Relaxed structures from a DFT study of MoF5 adsorbed on Si-terminated tetragonal MoSi2(112) precovered with 9.7 F per nm²

They can include metastable forms and reference structures, such as a clean host or a free molecule. Learned potentials proposed many of the starting structures, and made any amorphous part.

A slab (F17Mo25Si60, net moment 0.6 μB), relaxed in rev-vdW-DF2 with the first 48 atoms held:
102
Lattice="12.8556 0 0 -3.222 9.6417 0 0 0 27.5" pbc="T T F"
Si 3.178 3.18 6
Si 9.606 3.18 6
Si -0.039 6.394 6
Si 6.389 6.394 6
Si 3.172 9.608 6
Si 9.6 9.608 6
Si 5.609 2.397 6.673
Si 12.036 2.397 6.673
Si 2.392 5.611 6.673
Si 8.82 5.611 6.673
Si -0.825 8.825 6.673
Si 5.603 8.825 6.673
Mo 1.581 1.583 7.321
Mo 8.009 1.583 7.321
Mo 4.793 4.797 7.321
Mo 11.22 4.797 7.321
Mo 1.576 8.011 7.321
Mo 8.004 8.011 7.321
Si 3.982 0.769 7.968
Si 10.41 0.769 7.968
Si 0.765 3.983 7.968
Si 7.193 3.983 7.968
Si 3.977 7.197 7.968
Si 10.404 7.197 7.968
Si 3.196 3.199 8.641
Si 9.624 3.199 8.641
Si -0.02 6.413 8.641
Si 6.407 6.413 8.641
Si 3.191 9.627 8.641
Si 9.619 9.627 8.641
Mo 5.597 2.385 9.289
Mo 12.024 2.385 9.289
Mo 2.38 5.599 9.289
Mo 8.808 5.599 9.289
Mo -0.836 8.813 9.289
Mo 5.591 8.813 9.289
Si 1.57 1.571 9.937
Si 7.997 1.571 9.937
Si 4.781 4.785 9.937
Si 11.209 4.785 9.937
Si 1.564 7.999 9.937
Si 7.992 7.999 9.937
Si 4 0.787 10.609
Si 10.428 0.787 10.609
Si 0.784 4.001 10.609
Si 7.212 4.001 10.609
Si 3.995 7.215 10.609
Si 10.423 7.215 10.609
Mo 3.181 3.189 11.233
Mo 9.611 9.594 11.226
Mo 9.613 3.181 11.269
Mo -0.036 6.408 11.275
Mo 6.367 6.399 11.252
Mo 3.185 9.612 11.266
Si 5.601 2.332 11.921
Si 2.351 5.598 11.859
Si 5.537 8.831 11.91
Si -0.771 2.31 11.982
Si 8.775 5.59 11.972
Si -0.887 8.845 12.029
Si 1.65 1.632 12.524
Si 1.589 8.043 12.52
Si 8.041 7.979 12.453
Si 8.045 1.607 12.577
Si 11.17 4.738 12.552
Si 4.792 4.795 12.573
Mo 0.809 4.019 13.14
Mo 7.151 4.021 13.148
Mo 10.469 0.735 13.168
Mo 4.054 0.798 13.195
Mo 3.951 7.227 13.217
Mo -2.416 7.25 13.257
Si 9.59 3.042 13.823
Si -0.208 6.126 13.776
Si 2.935 2.918 14.232
Si 6.289 6.168 14.152
Si 2.743 5.28 14.308
Si 2.837 9.353 14.34
Si 6.123 8.512 14.386
Si 5.428 2.726 14.485
Si 9.013 9.007 14.451
F 7.173 0.781 14.979
Si 11.588 1.849 15.043
F -0.274 3.189 15.033
Si 8.486 4.71 15.057
F 9.515 6.026 15.113
F -0.253 9.628 15.096
Si -1.098 8.206 15.161
F 0.208 0.802 15.333
F 0.284 7.236 15.477
F 2.482 2.563 15.763
F 5.629 5.875 15.812
Mo 4.005 7.277 15.798
F 8.489 8.427 15.885
F 2.533 5.663 15.971
F 2.468 8.742 15.973
F 5.443 2.691 16.098
F 5.615 8.627 16.059
F 11.079 1.891 16.551
F 8.306 4.45 16.616
F -1.681 8.233 16.639
F 4.002 6.959 17.653

A slab (F17Mo25Si60, net moment 0.6 μB), relaxed in rev-vdW-DF2 with the first 48 atoms held:
102
Lattice="12.8556 0 0 -3.222 9.6417 0 0 0 27.5" pbc="T T F"
Si 3.178 3.18 6
Si 9.606 3.18 6
Si -0.039 6.394 6
Si 6.389 6.394 6
Si 3.172 9.608 6
Si 9.6 9.608 6
Si 5.609 2.397 6.673
Si 12.036 2.397 6.673
Si 2.392 5.611 6.673
Si 8.82 5.611 6.673
Si -0.825 8.825 6.673
Si 5.603 8.825 6.673
Mo 1.581 1.583 7.321
Mo 8.009 1.583 7.321
Mo 4.793 4.797 7.321
Mo 11.22 4.797 7.321
Mo 1.576 8.011 7.321
Mo 8.004 8.011 7.321
Si 3.982 0.769 7.968
Si 10.41 0.769 7.968
Si 0.765 3.983 7.968
Si 7.193 3.983 7.968
Si 3.977 7.197 7.968
Si 10.404 7.197 7.968
Si 3.196 3.199 8.641
Si 9.624 3.199 8.641
Si -0.02 6.413 8.641
Si 6.407 6.413 8.641
Si 3.191 9.627 8.641
Si 9.619 9.627 8.641
Mo 5.597 2.385 9.289
Mo 12.024 2.385 9.289
Mo 2.38 5.599 9.289
Mo 8.808 5.599 9.289
Mo -0.836 8.813 9.289
Mo 5.591 8.813 9.289
Si 1.57 1.571 9.937
Si 7.997 1.571 9.937
Si 4.781 4.785 9.937
Si 11.209 4.785 9.937
Si 1.564 7.999 9.937
Si 7.992 7.999 9.937
Si 4 0.787 10.609
Si 10.428 0.787 10.609
Si 0.784 4.001 10.609
Si 7.212 4.001 10.609
Si 3.995 7.215 10.609
Si 10.423 7.215 10.609
Mo 3.186 3.193 11.238
Mo 9.617 3.188 11.229
Mo -0.042 6.392 11.21
Mo 9.595 9.608 11.232
Mo 6.382 6.397 11.275
Mo 3.184 9.604 11.266
Si 2.359 5.602 11.843
Si 5.591 2.338 11.919
Si 8.815 5.565 11.902
Si 5.535 8.811 11.916
Si 12.025 2.341 12.005
Si -0.887 8.849 12.016
Si 8.051 1.599 12.449
Si 8.035 8.008 12.441
Si 1.646 1.638 12.53
Si 11.242 4.807 12.549
Si 4.818 4.789 12.598
Si 1.543 7.991 12.614
Mo 0.804 4.03 13.135
Mo 4.05 0.796 13.205
Mo 10.42 0.784 13.233
Mo 7.231 4.013 13.167
Mo 3.974 7.207 13.227
Mo 10.421 7.199 13.244
Si 0.002 6.309 13.716
Si 2.912 2.894 14.243
Si 6.316 6.164 14.206
Si 2.71 5.296 14.304
Si 8.929 2.585 14.42
Si 6.109 8.527 14.418
Si 2.787 9.298 14.393
Si 5.441 2.748 14.498
Si 8.942 5.55 14.49
Si 9.024 8.903 14.492
F -0.309 3.261 14.986
F 7.072 0.711 15.109
Si 11.701 1.817 15.056
F -0.258 9.402 15.067
F 0.304 0.834 15.208
Si -1.177 8.027 15.358
F 2.482 2.545 15.778
Mo 4.018 7.231 15.82
F 5.686 5.882 15.861
F 8.789 2.533 16.022
F 2.534 5.639 15.977
F 8.439 8.508 15.958
F 2.379 8.6 15.961
F 5.414 2.761 16.108
F 8.976 5.434 16.099
F -0.056 7.056 16.066
F 5.602 8.607 16.09
F 11.325 1.84 16.598
F -1.94 8.473 16.686
F 3.938 6.965 17.675

A slab (F17Mo25Si60, net moment 1.6 μB), relaxed in rev-vdW-DF2 with the first 48 atoms held:
102
Lattice="12.8556 0 0 -3.222 9.6417 0 0 0 27.5" pbc="T T F"
Si 3.178 3.18 6
Si 9.606 3.18 6
Si -0.039 6.394 6
Si 6.389 6.394 6
Si 3.172 9.608 6
Si 9.6 9.608 6
Si 5.609 2.397 6.673
Si 12.036 2.397 6.673
Si 2.392 5.611 6.673
Si 8.82 5.611 6.673
Si -0.825 8.825 6.673
Si 5.603 8.825 6.673
Mo 1.581 1.583 7.321
Mo 8.009 1.583 7.321
Mo 4.793 4.797 7.321
Mo 11.22 4.797 7.321
Mo 1.576 8.011 7.321
Mo 8.004 8.011 7.321
Si 3.982 0.769 7.968
Si 10.41 0.769 7.968
Si 0.765 3.983 7.968
Si 7.193 3.983 7.968
Si 3.977 7.197 7.968
Si 10.404 7.197 7.968
Si 3.196 3.199 8.641
Si 9.624 3.199 8.641
Si -0.02 6.413 8.641
Si 6.407 6.413 8.641
Si 3.191 9.627 8.641
Si 9.619 9.627 8.641
Mo 5.597 2.385 9.289
Mo 12.024 2.385 9.289
Mo 2.38 5.599 9.289
Mo 8.808 5.599 9.289
Mo -0.836 8.813 9.289
Mo 5.591 8.813 9.289
Si 1.57 1.571 9.937
Si 7.997 1.571 9.937
Si 4.781 4.785 9.937
Si 11.209 4.785 9.937
Si 1.564 7.999 9.937
Si 7.992 7.999 9.937
Si 4 0.787 10.609
Si 10.428 0.787 10.609
Si 0.784 4.001 10.609
Si 7.212 4.001 10.609
Si 3.995 7.215 10.609
Si 10.423 7.215 10.609
Mo -0.045 6.398 11.217
Mo 6.388 6.399 11.229
Mo 9.601 9.605 11.217
Mo 3.197 3.208 11.294
Mo 9.598 3.18 11.265
Mo 3.192 9.603 11.266
Si 2.416 5.594 11.855
Si 5.576 8.811 11.873
Si 5.572 2.364 12.033
Si 12.058 2.351 11.984
Si 8.797 5.599 11.995
Si -0.89 8.844 12.008
Si 1.576 1.604 12.498
Si 8.043 7.98 12.474
Si 8.047 1.557 12.633
Si 4.85 4.838 12.575
Si 11.223 4.805 12.618
Si 1.536 7.995 12.677
Mo 0.816 4.046 13.122
Mo 3.967 0.78 13.167
Mo 10.455 0.765 13.159
Mo 7.231 3.991 13.185
Mo 3.982 7.236 13.208
Mo -2.411 7.291 13.277
Si -0.101 6.386 13.713
Si 9.719 3.172 13.782
Si 3.119 9.586 13.831
Si 2.968 3.018 13.9
Si 6.197 6.139 14.155
Si 2.144 5.914 14.344
Si 6.054 8.525 14.353
Si 8.99 9.046 14.459
Si 11.607 1.924 15.025
Si 6.697 2.196 14.954
F -0.242 3.264 15.044
Si 8.49 4.823 15.053
F 9.539 6.121 15.126
F -0.111 9.499 15.115
F 3.659 3.723 15.207
F 0.213 0.902 15.269
Si -1.139 8.212 15.408
F 5.587 5.886 15.758
F 7.929 1.806 15.946
F 8.43 8.505 15.891
F 5.494 2.201 16.019
F 2.235 5.992 16.048
Mo 3.901 7.38 16.013
F 5.581 8.629 16.058
F -0.193 7.157 16.208
F 11.098 1.945 16.533
F 2.648 8.701 16.465
F 8.335 4.585 16.617
F -1.934 8.758 16.681
F 4.227 6.608 17.68

A slab (F17Mo25Si60, net moment 0.9 μB), relaxed in rev-vdW-DF2 with the first 48 atoms held:
102
Lattice="12.8556 0 0 -3.222 9.6417 0 0 0 27.5" pbc="T T F"
Si 3.178 3.18 6
Si 9.606 3.18 6
Si -0.039 6.394 6
Si 6.389 6.394 6
Si 3.172 9.608 6
Si 9.6 9.608 6
Si 5.609 2.397 6.673
Si 12.036 2.397 6.673
Si 2.392 5.611 6.673
Si 8.82 5.611 6.673
Si -0.825 8.825 6.673
Si 5.603 8.825 6.673
Mo 1.581 1.583 7.321
Mo 8.009 1.583 7.321
Mo 4.793 4.797 7.321
Mo 11.22 4.797 7.321
Mo 1.576 8.011 7.321
Mo 8.004 8.011 7.321
Si 3.982 0.769 7.968
Si 10.41 0.769 7.968
Si 0.765 3.983 7.968
Si 7.193 3.983 7.968
Si 3.977 7.197 7.968
Si 10.404 7.197 7.968
Si 3.196 3.199 8.641
Si 9.624 3.199 8.641
Si -0.02 6.413 8.641
Si 6.407 6.413 8.641
Si 3.191 9.627 8.641
Si 9.619 9.627 8.641
Mo 5.597 2.385 9.289
Mo 12.024 2.385 9.289
Mo 2.38 5.599 9.289
Mo 8.808 5.599 9.289
Mo -0.836 8.813 9.289
Mo 5.591 8.813 9.289
Si 1.57 1.571 9.937
Si 7.997 1.571 9.937
Si 4.781 4.785 9.937
Si 11.209 4.785 9.937
Si 1.564 7.999 9.937
Si 7.992 7.999 9.937
Si 4 0.787 10.609
Si 10.428 0.787 10.609
Si 0.784 4.001 10.609
Si 7.212 4.001 10.609
Si 3.995 7.215 10.609
Si 10.423 7.215 10.609
Mo 3.184 3.176 11.214
Mo 9.604 3.185 11.227
Mo -0.036 6.405 11.224
Mo 3.173 9.611 11.248
Mo 6.389 6.407 11.253
Mo 9.619 9.607 11.259
Si 5.54 2.425 11.925
Si 11.982 2.422 11.9
Si 2.428 5.522 11.88
Si 8.797 5.55 12.015
Si -0.82 8.797 11.973
Si 5.598 8.804 11.974
Si 8.008 1.578 12.544
Si -1.593 4.836 12.503
Si 8.042 8.001 12.54
Si 1.623 1.603 12.597
Si 4.841 4.853 12.588
Si 1.525 8.056 12.614
Mo 10.471 0.803 13.158
Mo 4.026 0.864 13.197
Mo 0.794 3.993 13.154
Mo 7.201 3.997 13.219
Mo -2.41 7.233 13.176
Mo 3.931 7.225 13.179
Si 12.84 0.035 13.778
Si 3.188 9.574 13.814
Si 6.196 6.32 14.136
Si 1.975 6.004 14.238
Si -0.456 6 14.279
Si -0.579 2.324 14.499
Si 5.701 2.397 14.536
Si 9.089 2.388 14.544
Si 2.704 2.873 14.521
Si 6.913 8.645 14.874
F 9.388 6.33 15.004
Si -1.438 8.608 14.974
F 3.788 3.977 15.141
Si 8.455 4.939 15.103
F -0.006 9.432 15.085
F 9.914 3.958 15.359
F 5.59 6.016 15.743
Mo 3.946 7.511 15.8
F 2.242 2.174 15.909
F -0.695 5.763 15.873
F 2.211 6.186 15.923
F 8.579 1.925 16.003
F 5.695 2.25 16.134
F -0.747 2.311 16.097
F 8.014 8.477 16.055
F 5.578 8.745 16.055
F 2.636 8.795 16.259
F -1.785 8.436 16.51
F 8.003 5.031 16.622
F 4.129 6.792 17.517

A slab (F17Mo25Si60, net moment 0.8 μB), relaxed in rev-vdW-DF2 with the first 48 atoms held:
102
Lattice="12.8556 0 0 -3.222 9.6417 0 0 0 27.5" pbc="T T F"
Si 3.178 3.18 6
Si 9.606 3.18 6
Si -0.039 6.394 6
Si 6.389 6.394 6
Si 3.172 9.608 6
Si 9.6 9.608 6
Si 5.609 2.397 6.673
Si 12.036 2.397 6.673
Si 2.392 5.611 6.673
Si 8.82 5.611 6.673
Si -0.825 8.825 6.673
Si 5.603 8.825 6.673
Mo 1.581 1.583 7.321
Mo 8.009 1.583 7.321
Mo 4.793 4.797 7.321
Mo 11.22 4.797 7.321
Mo 1.576 8.011 7.321
Mo 8.004 8.011 7.321
Si 3.982 0.769 7.968
Si 10.41 0.769 7.968
Si 0.765 3.983 7.968
Si 7.193 3.983 7.968
Si 3.977 7.197 7.968
Si 10.404 7.197 7.968
Si 3.196 3.199 8.641
Si 9.624 3.199 8.641
Si -0.02 6.413 8.641
Si 6.407 6.413 8.641
Si 3.191 9.627 8.641
Si 9.619 9.627 8.641
Mo 5.597 2.385 9.289
Mo 12.024 2.385 9.289
Mo 2.38 5.599 9.289
Mo 8.808 5.599 9.289
Mo -0.836 8.813 9.289
Mo 5.591 8.813 9.289
Si 1.57 1.571 9.937
Si 7.997 1.571 9.937
Si 4.781 4.785 9.937
Si 11.209 4.785 9.937
Si 1.564 7.999 9.937
Si 7.992 7.999 9.937
Si 4 0.787 10.609
Si 10.428 0.787 10.609
Si 0.784 4.001 10.609
Si 7.212 4.001 10.609
Si 3.995 7.215 10.609
Si 10.423 7.215 10.609
Mo 3.201 3.2 11.25
Mo 9.604 3.179 11.238
Mo -0.034 6.392 11.225
Mo 6.389 6.395 11.219
Mo 3.171 9.625 11.26
Mo 9.625 9.621 11.278
Si 5.594 8.825 11.849
Si 5.612 2.389 11.878
Si 2.385 5.621 11.852
Si 12.035 2.385 11.961
Si 8.813 5.609 11.967
Si -0.847 8.815 12.008
Si 1.648 1.638 12.517
Si 11.222 4.799 12.656
Si 1.564 8.007 12.722
Si 7.958 7.95 12.664
Si 8.004 1.581 12.756
Si 4.773 4.793 12.759
Mo 10.424 0.774 13.124
Mo 0.823 4.019 13.141
Mo 3.991 7.214 13.112
Mo 4.035 0.819 13.166
Mo 7.198 4.018 13.191
Mo -2.394 7.257 13.245
Si -0.017 6.302 13.749
Si 3.15 3.148 13.822
Si 9.58 3.311 13.768
Si 6.337 6.444 13.773
Si 3.171 9.572 13.833
Si 9.427 9.478 13.861
Si 2.548 5.594 14.448
Si 5.653 2.499 14.49
Si 5.66 8.889 14.472
F 0.625 0.808 14.944
Si 11.291 2.1 14.957
F -0.269 3.171 15.013
F -0.14 9.496 15.112
F 9.278 6.128 15.192
Si 8.025 5.023 15.343
Si -1.143 8.171 15.356
F 5.576 2.407 16.102
F 2.48 5.56 16.058
F 5.612 8.819 16.082
F -0.083 7.22 16.157
F 7.033 5.777 16.376
F 11.079 1.887 16.517
F 8.753 4.071 16.551
F -2.084 8.561 16.585
F 11.078 4.672 17.443
F 9.312 6.429 18.189
Mo 9.639 4.628 18.585
F 9.934 2.814 18.919
F 7.873 4.397 18.97
F 10.388 5.077 20.19

A slab (F12Mo24Si60), relaxed in rev-vdW-DF2 with the first 48 atoms held:
96
Lattice="12.8556 0 0 -3.222 9.6417 0 0 0 27.5" pbc="T T F"
Si 3.178 3.18 6
Si 9.606 3.18 6
Si -0.039 6.394 6
Si 6.389 6.394 6
Si 3.172 9.608 6
Si 9.6 9.608 6
Si 5.609 2.397 6.673
Si 12.036 2.397 6.673
Si 2.392 5.611 6.673
Si 8.82 5.611 6.673
Si -0.825 8.825 6.673
Si 5.603 8.825 6.673
Mo 1.581 1.583 7.321
Mo 8.009 1.583 7.321
Mo 4.793 4.797 7.321
Mo 11.22 4.797 7.321
Mo 1.576 8.011 7.321
Mo 8.004 8.011 7.321
Si 3.982 0.769 7.968
Si 10.41 0.769 7.968
Si 0.765 3.983 7.968
Si 7.193 3.983 7.968
Si 3.977 7.197 7.968
Si 10.404 7.197 7.968
Si 3.196 3.199 8.641
Si 9.624 3.199 8.641
Si -0.02 6.413 8.641
Si 6.407 6.413 8.641
Si 3.191 9.627 8.641
Si 9.619 9.627 8.641
Mo 5.597 2.385 9.289
Mo 12.024 2.385 9.289
Mo 2.38 5.599 9.289
Mo 8.808 5.599 9.289
Mo -0.836 8.813 9.289
Mo 5.591 8.813 9.289
Si 1.57 1.571 9.937
Si 7.997 1.571 9.937
Si 4.781 4.785 9.937
Si 11.209 4.785 9.937
Si 1.564 7.999 9.937
Si 7.992 7.999 9.937
Si 4 0.787 10.609
Si 10.428 0.787 10.609
Si 0.784 4.001 10.609
Si 7.212 4.001 10.609
Si 3.995 7.215 10.609
Si 10.423 7.215 10.609
Mo 3.182 3.19 11.232
Mo 6.38 6.393 11.242
Mo 9.597 9.593 11.229
Mo 9.608 3.174 11.275
Mo -0.029 6.413 11.285
Mo 3.192 9.628 11.3
Si 5.574 8.835 11.831
Si 5.584 2.366 11.88
Si 2.352 5.606 11.855
Si 8.809 5.585 11.949
Si 12.076 2.308 11.977
Si -0.896 8.852 12.038
Si 1.639 1.629 12.524
Si 8.005 7.965 12.53
Si 11.175 4.73 12.578
Si 4.806 4.769 12.628
Si 1.58 8.041 12.554
Si 8.025 1.599 12.655
Mo 0.823 4.008 13.139
Mo 7.165 4.002 13.136
Mo 4.048 0.842 13.167
Mo 10.439 0.759 13.215
Mo 4.003 7.224 13.15
Mo -2.408 7.257 13.279
Si 9.627 3.128 13.828
Si -0.199 6.116 13.78
Si 6.456 6.351 13.812
Si 2.967 9.396 14.018
Si 2.927 2.928 14.238
Si 2.876 5.306 14.23
Si 5.806 8.636 14.263
Si 5.473 2.668 14.451
Si 8.975 8.987 14.504
Si 8.398 4.805 15.049
F 2.983 0.047 15.082
Si 11.621 1.863 15.075
F -0.237 3.196 15.056
F 9.501 6.057 15.125
Si -1.022 8.228 15.182
F 0.191 0.809 15.396
F 6.641 0.141 15.552
F 0.387 7.378 15.555
F 2.511 2.613 15.786
F 8.44 8.422 15.93
F 5.469 2.696 16.066
F 11.071 1.94 16.569
F 8.165 4.583 16.608
F -1.669 8.277 16.637
